Relaxed structures: amorphous Co80B14Ta6

A learned potential made each cell by melting and quenching, and DFT then relaxed it at 0 K.

A cell of the glass, with its volume free (14 B, 80 Co and 6 Ta atoms), relaxed in r2SCAN:
100
Lattice="10.1678 0 0 0 10.1678 0 0 0 10.1678" pbc="T T T"
Ta 0.605 3.454 0.001
Co 3.701 8.488 0.001
Co 1.376 1.005 0.171
Co 8.752 7.56 0.285
B 8.105 9.467 0.259
Co 0.723 6.049 0.395
Ta 1.284 8.517 0.637
Ta 7.488 3.275 0.725
Co 7.11 5.955 0.708
Co 5.088 4.575 0.92
Co 3.005 6.082 0.92
Co 3.102 3.063 0.968
Co 5.268 2.003 1.374
Co 5.193 9.61 1.459
Co 7.343 0.672 1.553
Co 9.362 4.874 1.641
Co 5.194 6.981 1.653
Co 9.573 2.168 1.822
Co 9.56 9.787 1.757
B 1.532 2.033 1.893
Co 2.834 0.295 2.032
Co 7.287 8.48 1.964
Co 9.509 7.489 2.438
Co 3.152 8.024 2.366
Co 1.239 6.237 2.719
Co 1.189 3.853 2.753
Co 7.333 4.805 2.827
Co 3.48 5.086 2.953
B 8.734 0.872 3.168
Co 7.155 2.229 3.206
Co 5.214 3.592 3.208
Co 3.082 2.479 3.286
Co 5 0.871 3.382
Co 0.661 0.994 3.473
B 9.42 5.637 3.474
Co 5.407 8.458 3.538
Co 1.311 8.851 3.487
B 4.15 6.907 3.658
Co 9.162 3.525 3.797
Co 5.846 5.97 4.04
Co 7.679 7.444 3.973
Co 7.086 9.972 3.982
B 3.43 8.69 4.255
Co 9.332 9.362 4.32
Co 2.785 0.545 4.519
Co 2.383 6.731 4.648
Co 10.065 7.185 4.824
Co 0.634 4.993 5.001
B 4.143 5.649 4.98
B 6.445 1.425 5.146
Co 8.604 1.468 5.088
Co 0.99 2.651 5.05
Co 6.896 3.612 5.051
Co 2.885 4.099 5.083
Co 8.218 5.464 5.098
Co 4.693 2.373 5.277
B 6.335 8.364 5.383
Co 4.829 9.929 5.486
Co 4.497 7.559 5.631
Co 2.177 8.853 5.88
Co 0.66 0.553 5.967
Co 9.264 3.38 6.26
Co 8.035 7.699 6.283
Co 2.732 1.871 6.442
Co 7.071 10.142 6.443
Ta 6.078 5.712 6.517
Co 9.978 8.75 6.632
Co 1.384 6.726 6.756
Co 3.492 5.761 6.943
Co 6.643 2.522 7.034
Co 9.479 5.81 6.973
Co 1.573 4.112 7.144
Co 4.352 3.646 7.257
Co 8.857 0.904 7.375
Co 4.713 0.935 7.527
B 8.01 4.495 7.49
Co 5.967 8.399 7.466
Co 3.619 8.257 7.672
Co 0.627 2.008 7.946
B 1.559 8.446 7.927
Co 2.442 0.117 8.12
B 9.896 4.023 8.051
Co 7.516 6.719 8.403
Co 8.203 9.002 8.449
Co 8.389 2.831 8.624
B 0.741 5.407 8.58
Co 10.083 7.391 8.646
Co 2.802 2.395 8.736
Co 0.257 9.809 8.708
Co 6.492 4.458 8.767
B 4.801 9.451 8.826
Co 2.283 6.837 8.943
Ta 6.61 0.77 9.206
Co 2.883 4.631 9.227
Ta 4.9 6.391 9.165
Co 5.01 2.859 9.378
Co 8.894 5.17 9.409
Co 9.105 1.067 9.921
Co 6.326 8.321 9.932
Co 3.875 0.756 10.006

A cell of the glass, with its volume free (14 B, 80 Co and 6 Ta atoms), relaxed in r2SCAN:
100
Lattice="10.1766 0 0 0 10.1766 0 0 0 10.1766" pbc="T T T"
Co 2.023 4.013 0.068
Co 3.747 5.727 0.101
Co 7.105 0.477 0.206
Co 2.057 9.962 0.196
Co 0.001 2.477 0.621
Co 8.094 3.358 0.679
Co 1.529 6.558 0.692
Co 4.446 0.31 0.876
Co 9.278 6.841 0.879
Co 3.808 8.175 0.89
Co 5.843 2.324 1.09
B 7.129 6.813 1.122
Co 6.017 4.774 1.176
Co 6.264 8.736 1.331
Co 8.701 9.094 1.42
Co 3.846 3.5 1.5
Co 0.189 4.769 1.601
Co 0.855 8.602 1.788
B 6.153 0.487 2.012
Co 8.274 1.239 2.036
B 2.778 9.522 1.996
Co 0.437 0.793 2.187
Co 1.628 2.983 2.228
Co 8.153 5.209 2.177
Co 5.161 6.815 2.314
Co 2.451 5.306 2.43
Co 3.023 1.281 2.538
B 4.453 5.016 2.715
B 5.319 3.513 2.945
Co 2.645 7.549 2.935
Co 9.523 3.042 3.055
Co 7.241 3.139 3.091
Co 0.078 6.615 3.123
Ta 7.603 7.427 3.341
Co 5.179 1.556 3.353
Ta 4.638 9.157 3.441
Co 7.141 9.887 3.503
Co 9.582 9.216 3.618
Co 1.937 9.786 3.77
Co 3.492 3.497 3.919
Co 6.223 5.207 3.879
Co 0.929 4.344 4.074
B 1.02 8.087 4.229
Co 1.169 1.837 4.327
Co 4.022 6.09 4.442
Co 8.883 1.272 4.477
Co 8.751 4.965 4.505
Co 1.714 6.273 4.877
B 7.956 3.159 4.953
Co 5.737 3.074 5.159
Co 5.868 7.648 5.276
Co 6.107 0.539 5.443
Ta 3.535 1.257 5.368
B 7.285 6.109 5.447
Co 2.993 8.256 5.382
Ta 9.315 7.235 5.622
Co 8.161 9.52 5.579
B 4.066 4.322 5.676
Co 0.545 9.581 5.71
Co 9.871 3.042 5.877
Co 2.208 3.642 5.94
Co 5.567 5.392 6.281
Co 7.454 2.211 6.618
Co 0.444 5.254 6.552
Co 4.496 9.398 6.614
Co 1.471 1.461 6.742
Co 3.081 6.014 6.722
B 2.359 9.611 6.731
Co 9.389 0.914 6.977
Ta 8.104 4.557 7.105
Co 1.179 7.636 7.057
B 5.885 3.602 7.164
Co 6.629 8.946 7.186
Co 5.1 1.777 7.391
Co 7.308 6.849 7.488
B 3.024 2.343 7.622
Co 4.948 7.208 7.602
Co 9.076 8.838 7.69
Co 3.804 4.121 7.935
Co 1.102 3.54 7.987
Co 7.406 0.553 8.204
Co 0.962 9.869 8.166
Co 3.307 0.401 8.289
Co 9.508 6.562 8.392
Co 9.046 2.539 8.619
Co 5.748 5.171 8.637
Co 1.734 5.798 8.641
Ta 2.956 8.108 8.727
Co 6.59 2.928 9.029
Co 5.372 9.272 9.122
B 5.45 1.152 9.315
Co 1.503 1.748 9.259
Co 9.889 4.618 9.512
Co 7.767 8.249 9.532
Co 3.81 2.283 9.589
Co 7.711 5.569 9.734
Co 0.309 8.276 9.664
Co 9.528 0.345 9.809
B 4.773 3.945 9.909
Co 5.637 7.068 9.894

A cell of the glass, with its volume free (14 B, 80 Co and 6 Ta atoms), relaxed in r2SCAN:
100
Lattice="10.1662 0 0 0 10.1662 0 0 0 10.1662" pbc="T T T"
Co 5.453 5.421 0.062
Co 5.196 0.459 0.266
Co 6.91 3.264 0.417
Co 1.028 8.182 0.367
Co 5.223 8.025 0.457
Co 7.919 1.192 0.609
Ta 9.891 3.058 0.607
Ta 2.622 4.305 0.588
Co 2.672 0.226 0.703
Co 9 8.955 0.754
Co 0.309 5.572 0.927
B 2.113 6.523 0.95
Co 0.267 0.578 1.067
Co 4.002 2.146 1.404
Co 3.12 8.235 1.476
Co 6.738 9.101 1.844
Co 5.164 3.997 1.92
Co 3.952 6.084 1.874
Co 6.499 6.248 1.949
Co 8.792 6.937 1.894
Co 8.535 4.549 2.125
B 7.809 2.639 2.212
Co 6.146 1.488 2.303
Ta 1.912 1.929 2.549
Co 4.156 10.134 2.637
Co 8.439 0.309 2.679
Co 1.442 9.446 2.681
Co 0.693 4.443 2.936
Co 1.514 6.845 2.908
Co 9.659 2.385 3.021
Co 4.964 7.847 3.047
Co 2.975 4.248 3.234
Co 9.579 8.531 3.398
B 7.712 5.775 3.472
Co 6.773 3.876 3.628
B 2.965 8.418 3.553
Co 5.042 5.399 3.893
Co 7.265 7.807 3.904
Co 6.076 10.018 4.177
Co 0.141 0.554 4.3
Co 7.662 1.88 4.252
Ta 4.636 2.314 4.251
Co 9.477 6.371 4.337
Co 2.704 0.427 4.532
Co 9.016 4.038 4.513
Co 3.223 6.598 4.708
Co 1.284 2.764 4.911
B 5.294 7.136 4.928
Co 8.236 9.828 4.977
Co 1.28 5.271 5.083
Co 4.166 8.877 5.11
Co 7.033 5.826 5.324
Ta 1.311 8.224 5.319
B 5.669 4.166 5.399
Co 3.419 4.23 5.548
B 1.29 0.866 5.897
B 6.829 1.395 5.988
Co 8.792 7.9 6.01
Co 7.377 3.429 6.242
B 8.668 5.334 6.211
Co 5 0.561 6.333
Co 8.986 1.646 6.321
Co 3.019 1.985 6.35
Co 6.301 8.108 6.272
Co 4.956 5.732 6.5
Co 9.876 3.826 6.594
B 1.658 3.891 6.662
Co 10.158 9.821 6.839
Co 0.145 6.306 6.888
Co 5.006 3.088 6.975
Co 2.616 9.863 7.004
Co 3.748 7.742 7.077
Co 7.569 9.979 7.179
Co 2.538 5.777 7.336
Co 0.909 2.008 7.613
Co 7.783 6.504 7.635
B 8.927 4.936 8.002
Co 2.94 3.553 8.133
Co 1.448 7.9 8.083
B 7.047 8.26 8.159
Co 5.27 9.383 8.188
Co 6.551 4.493 8.266
Ta 6.537 1.711 8.399
B 4.434 4.977 8.396
Co 5.537 6.911 8.429
Co 8.706 3.014 8.532
Co 9.112 8.552 8.476
Co 3.748 1.191 8.575
Co 0.741 4.362 8.743
Co 9.17 0.775 8.841
Co 1.161 10.084 8.981
Co 9.738 6.587 9.189
Co 3.342 8.963 9.248
B 1.512 6.124 9.408
Co 3.415 6.674 9.531
Co 4.741 3.161 9.579
Co 7.136 9.577 9.614
Co 1.872 2.105 9.798
Co 8.176 5.091 9.976
Co 7.419 7.273 10.049

A cell of the glass, with its volume free (14 B, 80 Co and 6 Ta atoms), relaxed in r2SCAN:
100
Lattice="10.18 0 0 0 10.18 0 0 0 10.18" pbc="T T T"
Co 6.435 7.031 0.025
Co 3.344 10.022 0.018
Co 8.98 7.139 0.09
Co 7.752 0.92 0.155
Co 5.685 2.251 0.472
B 7.728 5.462 0.572
Co 0.954 6.025 0.592
Co 3.237 2.263 0.716
Co 4.46 5.99 0.734
B 5.812 0.255 0.819
Co 1.1 1.048 0.902
Co 2.766 7.512 1.045
B 4.694 3.998 1.138
Co 7.327 8.905 1.191
Co 7.894 3.408 1.275
Co 9.699 9.378 1.33
Co 4.807 8.683 1.361
Co 0.402 3.612 1.651
Co 2.708 4.402 1.693
B 7.577 6.742 1.749
B 0.137 7.493 1.769
Co 9.098 1.556 1.957
Co 2.224 9.587 2.032
Co 9.229 5.605 2.116
Co 4.322 0.764 2.221
Co 6.353 4.985 2.193
Co 6.801 0.884 2.458
B 0.444 0.359 2.788
Co 1.638 6.33 2.763
Co 6.031 7.384 2.847
Co 4.76 3.113 2.908
Ta 2.085 2.102 3.007
Co 8.59 7.836 3.035
B 9.062 3.942 3.187
Co 4.211 5.598 3.189
B 7.075 9.23 3.234
Co 3.457 7.914 3.271
Co 0.777 8.505 3.529
Co 7.318 3.037 3.719
B 3.053 9.947 3.743
Co 8.86 10.087 3.689
B 5.505 1.488 3.822
Co 0.907 4.387 3.823
Co 9.895 2.207 3.885
Co 5.208 9.52 4.042
Co 7.72 5.67 4.075
B 5.812 4.546 4.165
Co 10.012 6.526 4.387
Co 3.195 3.898 4.568
Co 3.688 1.37 4.691
Co 1.151 0.3 4.828
Co 7.018 0.727 4.914
Co 2.563 6.272 4.93
Co 4.876 7.132 4.995
Ta 7.214 7.965 5.245
Co 5.514 2.873 5.32
Co 9.023 3.873 5.356
Co 9.52 8.711 5.537
Co 3.316 8.93 5.478
Co 9.178 1.084 5.742
Co 1.437 2.724 5.685
Co 4.622 5.048 5.944
Co 0.59 5.113 6.021
Co 6.92 4.978 6.167
Co 5.132 0.547 6.528
Co 7.49 2.495 6.524
Co 8.869 6.406 6.518
Co 2.526 0.685 6.665
Ta 1.251 7.599 6.653
B 0.559 1.405 6.84
Co 3.734 2.65 6.805
Co 3.623 6.997 7.029
Co 5.35 8.513 7.036
Co 7.556 9.86 7.004
Ta 2.446 4.653 7.327
Co 0.209 9.742 7.526
Co 9.882 3.582 7.686
Co 5.688 3.553 7.781
Co 7.278 7.607 7.949
B 9.457 7.791 8.038
Co 2.937 9.187 8
Co 8.989 1.33 8.111
Co 5.298 5.922 8.22
Co 6.525 1.299 8.35
Co 7.754 5.398 8.416
Co 0.265 5.983 8.393
Co 4.291 1.425 8.713
Ta 1.7 1.705 8.764
Co 7.702 3.115 9.044
Co 2.702 6.233 9.167
Co 8.535 9.208 9.162
Co 3.869 3.93 9.347
Co 4.333 7.868 9.289
Co 6.059 9.407 9.255
Ta 1.058 8.512 9.637
B 9.947 0.384 9.699
Co 1.486 4.039 9.683
Co 9.705 2.437 10.023
Co 6.123 4.54 9.975
Co 9.385 4.672 9.976
